Relaxed point defects in Al4SnBi2Te (I-42m)

Each is one defect in a periodic cell, named by the atoms that it adds and removes. Nearby atoms may have rearranged, and its site needn't be the most stable one. Unless it was free, the lattice is the bulk crystal's, which may come from another functional.

Al in place of one Te atom (Al25Bi12Sn6Te5, charge -1), relaxed in r2SCAN+rVV10:
48
Lattice="3.1352 -9.4057 -6.2931 3.1352 9.4057 -6.2931 9.4057 -3.1352 6.2931" pbc="T T T"
Sn 6.253 0.005 -12.539
Bi 6.254 -3.152 -9.506
Al 4.629 -4.622 -7.853
Al 7.581 -1.312 -7.944
Al 4.952 1.27 -7.937
Te 6.274 -6.242 -6.355
Sn 9.18 -2.928 -6.336
Sn 3.365 2.927 -6.319
Te 6.286 6.258 -6.264
Sn 9.451 3.142 -6.211
Al 6.267 0.008 -5.979
Al 4.683 -7.837 -4.788
Al 14.09 -4.692 -4.788
Al 7.823 -4.592 -4.753
Al 4.678 -1.584 -4.828
Al 10.855 -1.581 -4.762
Al 7.882 1.559 -4.798
Al 4.713 4.587 -4.74
Bi 6.278 -9.368 -3.18
Bi 3.15 -6.275 -3.153
Bi 9.399 -6.236 -3.201
Bi 12.488 -3.154 -3.205
Bi 6.179 -3.149 -3.124
Bi 3.124 -0.068 -3.122
Bi 9.436 0.033 -3.095
Bi 6.346 3.146 -3.109
Bi 12.575 3.126 -3.107
Al 7.777 -7.741 -1.553
Al 7.785 -1.545 -1.573
Al 4.749 1.516 -1.584
Al 11.062 -10.999 -1.54
Al 4.776 -4.807 -1.485
Al 11.02 -4.767 -1.539
Al 1.513 -1.513 -1.474
Al 11.147 1.414 -1.512
Al 7.692 4.878 -1.519
Te 9.394 3.124 -0.063
Te 9.389 -9.409 -0.02
Sn 12.512 -6.289 0.023
Te 9.42 -3.125 0.006
Sn 6.272 -0.002 -0.038
Al 11.004 -7.815 1.538
Al 4.773 -1.505 1.536
Al 11.087 -1.547 1.549
Al 7.779 1.529 1.503
Al 7.821 -4.734 1.582
Bi 9.428 0.018 3.093
Bi 6.278 -3.107 3.174

Bi in place of one Sn atom (Al64Bi33Sn15Te16, charge +1), relaxed in r2SCAN+rVV10:
128
Lattice="12.541 12.541 0 -12.541 12.541 0 0 12.541 12.5863" pbc="T T T"
Bi 0 0.002 0.002
Sn -6.272 6.281 0.004
Sn -0.001 6.293 0.001
Te -3.135 9.404 0.003
Te 3.135 9.403 0.002
Sn 0 12.55 0.001
Sn 6.257 12.55 0
Sn -6.258 12.55 0.002
Te -3.135 15.67 0.003
Te 3.136 15.67 0.002
Te 9.399 15.68 0.012
Sn 0 18.805 0
Te 3.14 21.939 0.007
Al -1.52 4.778 1.534
Al -4.75 7.791 1.543
Al 1.521 7.793 1.549
Al -7.767 11.025 1.534
Al -1.513 11.026 1.538
Al 4.749 11.023 1.541
Al 1.519 14.056 1.544
Al 7.767 14.062 1.539
Al -1.516 17.287 1.541
Al 4.753 17.294 1.534
Al 1.523 20.306 1.537
Al -10.961 14.128 1.615
Al -4.744 14.058 1.552
Al -7.778 17.302 1.551
Al -4.759 20.319 1.56
Al -1.585 23.499 1.613
Bi 3.137 6.275 3.15
Bi -0.006 9.406 3.148
Bi 6.26 9.405 3.149
Bi 3.135 12.541 3.147
Bi -6.27 15.676 3.149
Bi -0.001 15.674 3.147
Bi 6.263 15.681 3.15
Bi 6.269 21.947 3.15
Bi -3.131 12.539 3.15
Bi 9.39 12.567 3.159
Bi 12.51 15.694 3.159
Bi -3.132 18.805 3.15
Bi 3.141 18.81 3.151
Bi 9.402 18.817 3.153
Bi 0.019 21.929 3.154
Bi 3.15 25.063 3.156
Al -4.655 10.926 4.749
Al 1.615 10.92 4.743
Al 1.612 17.192 4.746
Al 7.884 17.193 4.749
Al -1.617 7.889 4.758
Al -7.885 14.166 4.762
Al -1.621 14.16 4.752
Al 4.649 14.154 4.753
Al -10.919 17.2 4.754
Al -4.656 17.191 4.755
Al -7.891 20.427 4.764
Al -1.628 20.422 4.76
Al 4.651 20.431 4.756
Al -4.663 23.453 4.751
Al 1.61 23.467 4.765
Al -1.617 26.696 4.777
Sn -3.138 9.413 6.291
Sn 3.132 9.418 6.293
Te 0.001 12.536 6.287
Sn -9.408 15.683 6.296
Sn -3.133 15.681 6.294
Sn 3.14 15.69 6.288
Sn 9.401 15.689 6.298
Te -6.27 18.806 6.296
Te 0.001 18.806 6.293
Te 6.27 18.809 6.293
Sn -3.132 21.959 6.294
Sn 3.137 21.954 6.296
Te -6.27 25.081 6.294
Te -0.001 25.076 6.301
Te 6.27 25.078 6.296
Te -0.001 31.348 6.299
Al -1.612 10.926 7.823
Al -4.655 14.166 7.83
Al 1.619 14.156 7.81
Al -7.886 17.192 7.837
Al -1.624 17.198 7.837
Al 4.656 17.194 7.838
Al -10.912 20.425 7.83
Al -4.648 20.43 7.826
Al 1.617 20.431 7.831
Al 7.89 20.431 7.831
Al -7.877 23.452 7.836
Al -1.617 23.461 7.846
Al 4.653 23.467 7.841
Al -4.648 26.697 7.834
Al 1.621 26.701 7.836
Al -1.613 29.732 7.843
Bi 3.152 12.567 9.429
Bi -6.27 15.677 9.441
Bi 0.029 15.692 9.431
Bi 6.278 15.682 9.438
Bi -3.138 18.816 9.44
Bi 3.137 18.816 9.436
Bi 9.398 18.809 9.438
Bi -6.261 21.946 9.442
Bi 0.004 21.947 9.442
Bi 6.27 21.945 9.439
Bi 12.521 21.931 9.436
Bi -3.137 25.083 9.442
Bi 3.129 25.081 9.441
Bi 9.389 25.061 9.435
Bi 0.001 28.214 9.442
Bi 3.131 31.348 9.441
Al -1.582 14.127 10.974
Al -4.763 17.302 11.039
Al -7.785 20.322 11.03
Al -1.523 20.336 11.04
Al 4.748 20.331 11.045
Al -10.957 23.502 10.974
Al -4.749 23.563 11.049
Al -7.768 26.604 11.048
Al -1.52 26.598 11.044
Al 4.744 26.6 11.038
Al 1.518 29.825 11.047
Al -1.524 32.847 11.049
Al 1.518 17.318 11.054
Al 1.514 23.565 11.052
Al 7.766 23.561 11.057
Al -4.752 29.833 11.055
Te 3.141 15.68 12.576
Sn 6.27 18.82 12.584
Te 9.4 21.935 12.583

Bi in place of one Te atom (Al64Bi33Sn16Te15, charge -1), relaxed in r2SCAN+rVV10:
128
Lattice="12.541 12.541 0 -12.541 12.541 0 0 12.541 12.5863" pbc="T T T"
Sn -6.269 6.279 0
Sn 0 6.278 0
Sn 6.271 6.276 -0.001
Sn -6.271 12.548 0.001
Sn 6.272 12.548 0
Te -9.407 15.668 0.007
Te 9.408 15.673 0.005
Te -3.135 21.937 0.001
Te 3.137 21.942 0.004
Sn -0.001 25.09 0.012
Al -1.501 4.755 1.54
Al -4.749 7.79 1.547
Al 1.524 7.782 1.545
Al -7.785 11.038 1.539
Al -1.512 11.027 1.531
Al 4.757 11.019 1.534
Al 7.789 14.047 1.543
Al -4.752 14.06 1.543
Al 1.519 14.054 1.54
Al -7.783 17.294 1.539
Al -1.518 17.294 1.533
Al 4.754 17.292 1.537
Al -4.752 20.324 1.546
Al 1.509 20.326 1.543
Al -11.022 14.056 1.567
Al -1.518 23.563 1.554
Bi -3.132 6.268 3.146
Bi -0.002 9.405 3.144
Bi 6.27 9.406 3.148
Bi -3.133 12.54 3.146
Bi 3.14 12.541 3.146
Bi 9.406 12.558 3.145
Bi -6.277 15.671 3.149
Bi -0.002 15.676 3.145
Bi 6.27 15.676 3.144
Bi -3.131 18.81 3.149
Bi 3.139 18.814 3.144
Bi 0.011 21.944 3.143
Bi 6.263 21.946 3.144
Bi 12.519 15.675 3.151
Bi -9.405 18.805 3.151
Bi 3.135 25.061 3.153
Al -4.659 10.92 4.747
Al 1.618 10.919 4.745
Al -10.923 17.171 4.748
Al -4.655 17.189 4.744
Al 1.614 17.198 4.747
Al -4.639 23.462 4.743
Al -1.616 7.882 4.756
Al -7.908 14.156 4.755
Al -1.621 14.159 4.754
Al 4.656 14.158 4.756
Al 7.877 17.201 4.755
Al -7.892 20.429 4.752
Al -1.623 20.446 4.752
Al 4.658 20.42 4.764
Al 1.596 23.472 4.774
Al -1.607 26.682 4.782
Sn -3.133 9.412 6.291
Sn 3.136 9.414 6.296
Te 0.001 12.534 6.293
Sn -9.394 15.692 6.314
Sn -3.135 15.683 6.296
Sn 3.135 15.685 6.29
Sn 9.398 15.695 6.274
Te -6.27 18.806 6.285
Te 0 18.812 6.292
Te 6.272 18.806 6.301
Sn -3.145 21.947 6.309
Sn 3.143 21.945 6.275
Te -6.263 25.077 6.292
Bi 0.001 25.083 6.294
Te 6.266 25.073 6.292
Te 0.003 31.341 6.293
Al -1.616 10.919 7.842
Al -4.656 14.155 7.829
Al 1.622 14.16 7.832
Al -7.875 17.2 7.832
Al -1.615 17.197 7.838
Al 4.654 17.19 7.843
Al -10.92 20.424 7.831
Al -4.657 20.423 7.822
Al 1.62 20.446 7.834
Al 7.894 20.429 7.835
Al -7.879 23.464 7.838
Al -1.601 23.475 7.811
Al 4.638 23.459 7.84
Al -4.63 26.702 7.831
Al 1.612 26.68 7.805
Al -1.612 29.713 7.839
Bi 3.134 12.541 9.441
Bi -6.267 15.676 9.443
Bi 0.001 15.675 9.442
Bi -3.139 18.815 9.442
Bi 3.128 18.812 9.438
Bi -12.536 21.945 9.443
Bi -6.262 21.947 9.443
Bi -0.015 21.946 9.441
Bi 6.271 21.947 9.438
Bi -3.137 25.064 9.436
Bi 3.138 25.096 9.443
Bi 9.402 25.082 9.442
Bi -6.264 28.213 9.438
Bi 0.027 28.216 9.437
Bi -3.134 31.347 9.435
Bi 3.135 31.35 9.442
Al -1.518 14.055 11.047
Al -4.751 17.292 11.049
Al -7.791 20.331 11.04
Al -1.509 20.326 11.042
Al 4.751 20.324 11.039
Al -4.755 23.578 11.049
Al 1.518 23.561 11.031
Al -7.788 26.602 11.044
Al -1.517 26.598 11.019
Al 4.754 26.588 11.042
Al -4.755 29.834 11.047
Al 1.506 29.835 11.048
Al -1.523 32.864 11.041
Al 1.519 17.292 11.053
Al -11.027 23.567 11.055
Al 7.784 23.559 11.051
Te -3.136 21.942 12.583
Te 3.135 21.938 12.584
Sn 0.002 25.09 12.573
Te -3.132 28.208 12.58
Te 3.137 28.213 12.582
Sn 0.001 31.359 12.585
